Relaxed structures from a DFT study of Ni(CH2CHCH)Cp adsorbed on Ni/Si-terminated NiSi(111)

They can include metastable forms and reference structures, such as a clean host or a free molecule. Learned potentials proposed many of the starting structures, and made any amorphous part.

A slab (C8H9Ni43Si48), relaxed in rev-vdW-DF2 with the first 51 atoms held:
108
Lattice="12.2077 0 0 -3.6401 9.4845 0 0 0 25" pbc="T T F"
Si 10.925 0.632 6
Si 5.643 3.794 6
Si 0.36 6.955 6
Ni 10.224 2.833 6.214
Ni 4.942 5.995 6.214
Ni -0.341 9.156 6.214
Si 5.426 0.475 6.349
Si 0.144 3.637 6.349
Si 7.069 6.798 6.349
Si 1.746 1.488 6.425
Si 8.671 4.65 6.425
Si 3.389 7.811 6.425
Ni 3.874 2.291 6.56
Ni -1.409 5.453 6.56
Ni 5.516 8.614 6.56
Si 8.455 1.331 6.774
Si 3.172 4.492 6.774
Si -2.11 7.654 6.774
Ni 6.365 2.25 7.511
Ni 1.083 5.412 7.511
Ni 8.008 8.573 7.511
Ni -0.119 1.743 7.78
Ni 6.806 4.905 7.78
Ni 1.523 8.066 7.78
Si 9.998 2.662 8.517
Si 4.716 5.824 8.517
Si -0.567 8.985 8.517
Ni 2.372 1.702 8.731
Ni 9.297 4.863 8.731
Ni 4.015 8.025 8.731
Si 6.102 0.357 8.942
Si 4.499 2.505 8.866
Si 0.82 3.518 8.942
Si -0.783 5.667 8.866
Si 7.745 6.68 8.942
Si 6.142 8.828 8.866
Ni 8.229 1.16 9.077
Ni 2.947 4.321 9.077
Ni -2.336 7.483 9.077
Si 0.603 0.2 9.291
Si 7.528 3.361 9.291
Si 2.246 6.522 9.291
Ni 10.721 1.119 10.028
Ni 5.438 4.28 10.028
Ni 0.156 7.441 10.028
Ni 4.236 0.612 10.296
Ni -1.046 3.773 10.296
Ni 5.879 6.934 10.296
Si 2.147 1.531 11.033
Si 9.072 4.692 11.033
Si 3.789 7.854 11.033
Ni 1.423 3.729 11.249
Ni 8.374 6.888 11.207
Ni 6.696 0.578 11.285
Si 8.855 1.351 11.399
Si 5.152 2.398 11.403
Si 3.569 4.532 11.424
Si -1.699 7.706 11.404
Si -0.116 5.553 11.45
Ni 2.029 6.321 11.549
Si 6.825 8.694 11.488
Ni 0.392 0.022 11.593
Ni 7.321 3.182 11.574
Si -0.323 2.227 11.847
Si 6.603 5.399 11.783
Si 1.314 8.533 11.781
Ni 9.774 3.155 12.585
Ni -0.809 9.48 12.577
Ni 4.442 6.245 12.723
Ni 3.269 2.649 12.8
Ni -2.016 5.83 12.804
Ni 4.924 8.901 12.844
Ni 5.78 2.473 13.563
Si 1.259 3.606 13.624
Si 8.198 6.638 13.599
Si 6.515 0.234 13.661
Ni 0.446 5.783 13.676
Ni 7.386 8.864 13.716
Si 9.484 1.219 13.916
Si 2.53 6.639 13.86
Si 0.952 0.144 14.012
Si 7.861 3.192 13.962
Ni 6.466 5.015 13.952
Si -1.128 7.599 14.016
Ni 1.033 8.295 13.978
Ni -0.555 1.971 14.123
Si -1.172 4.246 14.193
Si 4.308 4.206 14.155
Si 4.127 1.059 14.267
Si 5.88 7.231 14.297
Ni 1.655 2.051 15.238
C 3.483 1.428 15.974
C 3.832 4.038 16.019
C -1.47 3.91 16.121
C 11.202 2.488 16.225
H 9.668 4.111 16.288
H 3.124 4.839 16.292
H 10.504 1.678 16.437
C 3.303 2.706 16.502
H 4.764 4.256 16.58
H 3.283 0.59 16.656
C -0.466 4.694 16.846
C 0.289 2.509 16.854
H -0.493 5.779 16.943
C 0.553 3.877 17.255
H 0.675 1.637 17.392
H 2.988 2.735 17.554
H 1.442 4.217 17.781

A slab (C8H9Ni43Si48), relaxed in rev-vdW-DF2 with the first 51 atoms held:
108
Lattice="12.2077 0 0 -3.6401 9.4845 0 0 0 25" pbc="T T F"
Si 10.925 0.632 6
Si 5.643 3.794 6
Si 0.36 6.955 6
Ni 10.224 2.833 6.214
Ni 4.942 5.995 6.214
Ni -0.341 9.156 6.214
Si 5.426 0.475 6.349
Si 0.144 3.637 6.349
Si 7.069 6.798 6.349
Si 1.746 1.488 6.425
Si 8.671 4.65 6.425
Si 3.389 7.811 6.425
Ni 3.874 2.291 6.56
Ni -1.409 5.453 6.56
Ni 5.516 8.614 6.56
Si 8.455 1.331 6.774
Si 3.172 4.492 6.774
Si -2.11 7.654 6.774
Ni 6.365 2.25 7.511
Ni 1.083 5.412 7.511
Ni 8.008 8.573 7.511
Ni -0.119 1.743 7.78
Ni 6.806 4.905 7.78
Ni 1.523 8.066 7.78
Si 9.998 2.662 8.517
Si 4.716 5.824 8.517
Si -0.567 8.985 8.517
Ni 2.372 1.702 8.731
Ni 9.297 4.863 8.731
Ni 4.015 8.025 8.731
Si 6.102 0.357 8.942
Si 4.499 2.505 8.866
Si 0.82 3.518 8.942
Si -0.783 5.667 8.866
Si 7.745 6.68 8.942
Si 6.142 8.828 8.866
Ni 8.229 1.16 9.077
Ni 2.947 4.321 9.077
Ni -2.336 7.483 9.077
Si 0.603 0.2 9.291
Si 7.528 3.361 9.291
Si 2.246 6.522 9.291
Ni 10.721 1.119 10.028
Ni 5.438 4.28 10.028
Ni 0.156 7.441 10.028
Ni 4.236 0.612 10.296
Ni -1.046 3.773 10.296
Ni 5.879 6.934 10.296
Si 2.147 1.531 11.033
Si 9.072 4.692 11.033
Si 3.789 7.854 11.033
Ni 6.719 0.572 11.237
Ni 1.45 3.725 11.217
Ni 8.336 6.899 11.29
Si 8.857 1.371 11.427
Si 3.579 4.531 11.415
Si -1.705 7.659 11.423
Si 6.803 8.721 11.408
Si 5.17 2.388 11.454
Ni 7.315 3.158 11.541
Si -0.09 5.535 11.506
Ni 0.404 0.011 11.571
Ni 2.045 6.363 11.629
Si 1.329 8.555 11.732
Si -0.316 2.233 11.783
Si 6.596 5.367 11.788
Ni 4.478 6.308 12.585
Ni -0.789 9.46 12.607
Ni 9.725 3.087 12.718
Ni 3.287 2.621 12.836
Ni -2.002 5.733 12.85
Ni 4.915 8.96 12.793
Si 6.551 0.415 13.632
Si 1.29 3.451 13.61
Ni 7.423 8.792 13.576
Ni 5.739 2.612 13.664
Ni 0.492 5.684 13.731
Si 8.162 6.56 13.674
Si 0.941 0.045 13.941
Si 7.808 3.473 13.854
Ni 1.128 8.185 13.871
Ni -0.464 1.852 13.954
Si 4.158 4.41 14.003
Ni 6.316 5.136 13.988
Si -1.055 7.512 13.974
Si 9.59 1.044 14.148
Si 2.634 6.465 14.116
Si 4.21 0.974 14.245
Si -1.027 4.067 14.28
Si 5.75 7.382 14.285
Ni 3.163 8.438 15.358
C 9.092 0.879 16.004
C 5.045 7.76 15.969
C 4.209 0.869 16.217
H 8.429 1.714 16.288
H 3.919 1.881 16.547
C 4.866 9.051 16.483
C 5.595 0.461 16.63
H 10.033 1.05 16.567
H -1.37 9.219 16.597
H 4.856 6.928 16.66
C -0.285 9.239 16.698
H 6.388 1.192 16.762
C 0.495 8.246 17.216
C 1.877 8.672 17.212
H 4.556 9.109 17.537
H 0.147 7.278 17.574
H 2.649 8.183 17.806

A slab (C8H9Ni43Si48), relaxed in rev-vdW-DF2 with the first 51 atoms held:
108
Lattice="12.2077 0 0 -3.6401 9.4845 0 0 0 25" pbc="T T F"
Si 10.925 0.632 6
Si 5.643 3.794 6
Si 0.36 6.955 6
Ni 10.224 2.833 6.214
Ni 4.942 5.995 6.214
Ni -0.341 9.156 6.214
Si 5.426 0.475 6.349
Si 0.144 3.637 6.349
Si 7.069 6.798 6.349
Si 1.746 1.488 6.425
Si 8.671 4.65 6.425
Si 3.389 7.811 6.425
Ni 3.874 2.291 6.56
Ni -1.409 5.453 6.56
Ni 5.516 8.614 6.56
Si 8.455 1.331 6.774
Si 3.172 4.492 6.774
Si -2.11 7.654 6.774
Ni 6.365 2.25 7.511
Ni 1.083 5.412 7.511
Ni 8.008 8.573 7.511
Ni -0.119 1.743 7.78
Ni 6.806 4.905 7.78
Ni 1.523 8.066 7.78
Si 9.998 2.662 8.517
Si 4.716 5.824 8.517
Si -0.567 8.985 8.517
Ni 2.372 1.702 8.731
Ni 9.297 4.863 8.731
Ni 4.015 8.025 8.731
Si 6.102 0.357 8.942
Si 4.499 2.505 8.866
Si 0.82 3.518 8.942
Si -0.783 5.667 8.866
Si 7.745 6.68 8.942
Si 6.142 8.828 8.866
Ni 8.229 1.16 9.077
Ni 2.947 4.321 9.077
Ni -2.336 7.483 9.077
Si 0.603 0.2 9.291
Si 7.528 3.361 9.291
Si 2.246 6.522 9.291
Ni 10.721 1.119 10.028
Ni 5.438 4.28 10.028
Ni 0.156 7.441 10.028
Ni 4.236 0.612 10.296
Ni -1.046 3.773 10.296
Ni 5.879 6.934 10.296
Si 2.147 1.531 11.033
Si 9.072 4.692 11.033
Si 3.789 7.854 11.033
Ni 6.715 0.566 11.258
Ni 1.419 3.718 11.288
Ni 8.331 6.893 11.265
Si 8.869 1.325 11.438
Si 3.578 4.492 11.423
Si -0.112 5.546 11.427
Si -1.726 7.665 11.411
Si 5.158 2.375 11.479
Si 6.827 8.7 11.515
Ni 7.306 3.153 11.589
Ni 2.036 6.319 11.57
Ni -3.246 9.483 11.559
Si -0.339 2.21 11.775
Si 6.62 5.364 11.778
Si 1.349 8.539 11.752
Ni 4.506 6.283 12.532
Ni 9.752 3.123 12.591
Ni -0.787 9.451 12.581
Ni -2.015 5.756 12.768
Ni 3.26 2.613 12.865
Ni 4.945 8.912 12.879
Ni 0.477 5.64 13.63
Si 6.531 0.271 13.654
Ni 5.698 2.479 13.709
Si 1.199 3.417 13.675
Ni 7.489 8.829 13.755
Si 0.981 0.33 13.851
Si 7.835 3.134 13.947
Si 2.603 6.308 13.927
Si -0.986 7.452 13.912
Ni 1.188 8.133 13.922
Si 9.5 1.194 14.049
Ni -0.58 1.945 13.966
Si 4.229 4.374 14.045
Ni 6.433 4.961 13.964
Si 8.4 6.47 14.111
Si 5.982 7.182 14.087
Si 4.121 0.911 14.263
Si -1.22 4.23 14.291
Ni -2.448 8.222 15.436
C 8.754 6.39 15.974
C 3.603 0.751 16.148
C 10.426 4.432 16.127
H 9.732 3.568 16.251
C 2.173 0.406 16.467
H 1.408 1.182 16.512
H 3.856 1.747 16.559
C 9.675 5.619 16.635
H 8.071 6.961 16.628
H 1.821 9.028 16.723
H -0.921 4.21 16.779
C 0.736 9.116 16.774
C -1.479 8.713 17.248
C -0.111 8.241 17.383
H 9.773 5.773 17.72
H 0.178 7.316 17.881
H -2.29 8.419 17.918
